Relaxed point defects in Nb5Ge (Cmmm)

Each is one defect in a periodic cell, named by the atoms that it adds and removes. Nearby atoms may have rearranged, and its site needn't be the most stable one. Unless it was free, the lattice is the bulk crystal's, which may come from another functional.

One interstitial Se atom (Ge12Nb60Se), relaxed in r2SCAN with the lattice free:
73
Lattice="-6.6728 6.8902 -6.9696 -6.6728 -6.8902 -6.9696 -26.6913 0 -13.9392" pbc="T T T"
Ge -37.839 -0.016 -26.137
Nb -35.597 -0.021 -24.403
Ge -33.308 -0.018 -22.579
Nb -31.016 -0.002 -20.839
Nb -26.833 -0.002 -20.839
Nb -28.925 -4.771 -19.167
Nb -31.247 -2.362 -19.167
Nb -26.602 -2.362 -19.167
Se -28.925 -1.227 -19.167
Ge -24.546 -0.023 -19.167
Ge -28.925 1.108 -19.167
Nb -31.231 2.304 -19.167
Nb -26.618 2.304 -19.167
Nb -28.925 4.733 -19.167
Nb -26.833 -0.002 -17.495
Nb -22.252 -0.022 -17.469
Nb -26.679 -4.673 -17.398
Nb -24.47 -2.309 -17.43
Nb -24.473 2.271 -17.438
Nb -26.672 4.639 -17.404
Nb -28.925 2.534 -17.153
Nb -28.925 -2.57 -17.11
Nb -22.252 -2.165 -15.755
Ge -24.541 -0.018 -15.755
Ge -19.962 -0.018 -15.755
Nb -22.252 2.116 -15.762
Nb -24.501 -4.704 -15.699
Nb -26.673 -2.227 -15.656
Nb -26.675 2.186 -15.665
Nb -24.503 4.663 -15.708
Nb -22.252 4.32 -14.254
Nb -22.252 -4.356 -14.211
Nb -24.505 -2.251 -13.96
Nb -19.999 -2.251 -13.96
Nb -24.497 2.217 -13.966
Nb -20.006 2.217 -13.966
Nb -17.801 -4.619 -13.926
Nb -15.579 -2.3 -13.904
Nb -22.252 -0.021 -13.931
Nb -17.771 -0.017 -13.927
Nb -13.387 -0.017 -13.927
Nb -15.579 2.265 -13.905
Nb -17.797 4.581 -13.934
Nb -15.579 -4.689 -12.197
Nb -17.798 -2.203 -12.197
Nb -13.359 -2.203 -12.197
Ge -20.01 -0.016 -12.197
Ge -15.579 -0.016 -12.197
Nb -17.799 2.168 -12.197
Nb -13.358 2.168 -12.197
Nb -15.579 4.649 -12.197
Nb -13.357 -4.619 -10.469
Nb -15.579 -2.3 -10.491
Nb -17.771 -0.017 -10.468
Nb -13.387 -0.017 -10.468
Nb -15.579 2.265 -10.49
Nb -13.361 4.581 -10.461
Nb -11.159 -2.251 -10.434
Nb -11.152 2.217 -10.429
Nb -11.155 -4.704 -8.695
Nb -13.328 -2.227 -8.738
Ge -15.579 -0.01 -8.714
Nb -13.33 2.186 -8.73
Nb -11.157 4.663 -8.687
Nb -8.906 -2.165 -8.639
Ge -11.196 -0.018 -8.639
Nb -8.906 2.116 -8.632
Nb -6.688 -2.309 -6.964
Nb -6.684 2.271 -6.956
Nb -8.906 -0.022 -6.926
Ge -6.612 -0.023 -5.228
Nb -4.324 -0.002 -3.556
Ge -2.233 -0.01 -1.742
